Relaxed crystal structures

Ge7Si (P-43m), relaxed in r2SCAN:
{"group": "P-43m", "cell": {"a": 5.641}, "sites": [["Si", "1a", 0, 0, 0], ["Ge", "3c", 0, 0.5, 0.5], ["Ge", "4e", 0.2472, 0.2472, 0.2472]]}

Ge3Si (P3m1), relaxed in r2SCAN:
{"group": "P3m1", "cell": {"a": 3.949, "c": 6.525}, "sites": [["Si", "1b", "1/3", "2/3", 0], ["Ge", "1b", "1/3", "2/3", 0.37], ["Ge", "1c", "2/3", "1/3", 0.5008], ["Ge", "1c", "2/3", "1/3", 0.8789]]}

Ge31Si (I-43m), relaxed in r2SCAN:
{"group": "I-43m", "cell": {"a": 11.331}, "sites": [["Si", "2a", 0, 0, 0], ["Ge", "6b", 0, 0.5, 0.5], ["Ge", "24g", 0.2494, 0.2494, 0], ["Ge", "8c", 0.123, 0.123, 0.123], ["Ge", "24g", 0.3747, 0.3747, 0.125]]}

Ge31Si (P3m1), relaxed in r2SCAN:
{"group": "P3m1", "cell": {"a": 4.005, "c": 52.362}, "sites": [["Si", "1a", 0, 0, 0.0001], ["Ge", "1a", 0, 0, 0.0464], ["Ge", "1b", "1/3", "2/3", 0.0623], ["Ge", "1b", "1/3", "2/3", 0.1091], ["Ge", "1c", "2/3", "1/3", 0.1247], ["Ge", "1c", "2/3", "1/3", 0.1716], ["Ge", "1a", 0, 0, 0.1873], ["Ge", "1a", 0, 0, 0.2342], ["Ge", "1b", "1/3", "2/3", 0.2498], ["Ge", "1b", "1/3", "2/3", 0.2967], ["Ge", "1c", "2/3", "1/3", 0.3124], ["Ge", "1c", "2/3", "1/3", 0.3593], ["Ge", "1a", 0, 0, 0.375], ["Ge", "1a", 0, 0, 0.4219], ["Ge", "1b", "1/3", "2/3", 0.4375], ["Ge", "1b", "1/3", "2/3", 0.4844], ["Ge", "1c", "2/3", "1/3", 0.5001], ["Ge", "1c", "2/3", "1/3", 0.5474], ["Ge", "1b", "1/3", "2/3", 0.5631], ["Ge", "1b", "1/3", "2/3", 0.61], ["Ge", "1a", 0, 0, 0.6256], ["Ge", "1a", 0, 0, 0.6725], ["Ge", "1c", "2/3", "1/3", 0.6882], ["Ge", "1c", "2/3", "1/3", 0.7351], ["Ge", "1b", "1/3", "2/3", 0.7507], ["Ge", "1b", "1/3", "2/3", 0.7977], ["Ge", "1a", 0, 0, 0.8133], ["Ge", "1a", 0, 0, 0.8602], ["Ge", "1c", "2/3", "1/3", 0.8759], ["Ge", "1c", "2/3", "1/3", 0.9228], ["Ge", "1b", "1/3", "2/3", 0.9384], ["Ge", "1b", "1/3", "2/3", 0.9854]]}

Ge31Si (P-4m2), relaxed in r2SCAN:
{"group": "P-4m2", "cell": {"a": 8.013, "c": 11.333}, "sites": [["Si", "1a", 0, 0, 0], ["Ge", "1b", 0.5, 0.5, 0], ["Ge", "1c", 0.5, 0.5, 0.5], ["Ge", "1d", 0, 0, 0.5], ["Ge", "2g", 0, 0.5, 0], ["Ge", "2g", 0, 0.5, 0.5], ["Ge", "4j", 0.2465, 0, 0.1229], ["Ge", "4k", 0.2499, 0.5, 0.125], ["Ge", "4j", 0.25, 0, 0.625], ["Ge", "4k", 0.2495, 0.5, 0.6256], ["Ge", "8l", 0.2494, 0.2494, 0.2494]]}

Ge15Si (F-43m), relaxed in r2SCAN:
{"group": "F-43m", "cell": {"a": 11.313}, "sites": [["Si", "4a", 0, 0, 0], ["Ge", "4b", 0.5, 0.5, 0.5], ["Ge", "24g", 0, 0.25, 0.25], ["Ge", "16e", 0.1235, 0.1235, 0.1235], ["Ge", "16e", 0.625, 0.625, 0.625]]}

Ge31Si (R-3m), relaxed in r2SCAN:
{"group": "R-3m", "cell": {"a": 16.027, "c": 19.629}, "sites": [["Si", "6c", 0, 0, 0.0606], ["Ge", "6c", 0, 0, 0.5625], ["Ge", "18h", -0.1667, 0.1667, 0.2292], ["Ge", "18h", 0.1668, -0.1668, 0.396], ["Ge", "18h", 0.0831, -0.0831, 0.2286], ["Ge", "18h", -0.0833, 0.0833, 0.3958], ["Ge", "18h", -0.0818, 0.0818, -0.1031], ["Ge", "18h", -0.25, 0.25, 0.0625], ["Ge", "36i", 0.2494, 0, 0.0625], ["Ge", "36i", 0.083, -0.3336, 0.2292]]}

Ge31Si (P-42m), relaxed in r2SCAN:
{"group": "P-42m", "cell": {"a": 11.338, "c": 5.66}, "sites": [["Si", "1a", 0, 0, 0], ["Ge", "1d", 0.5, 0.5, 0], ["Ge", "2e", 0.5, 0, 0], ["Ge", "4n", 0.2494, 0.2494, -0.0001], ["Ge", "4k", 0.2488, 0, 0.5], ["Ge", "4j", 0.25, 0.5, 0.5], ["Ge", "4n", 0.123, 0.123, 0.246], ["Ge", "4n", 0.3747, 0.3747, 0.2499], ["Ge", "8o", 0.6253, 0.125, 0.2506]]}
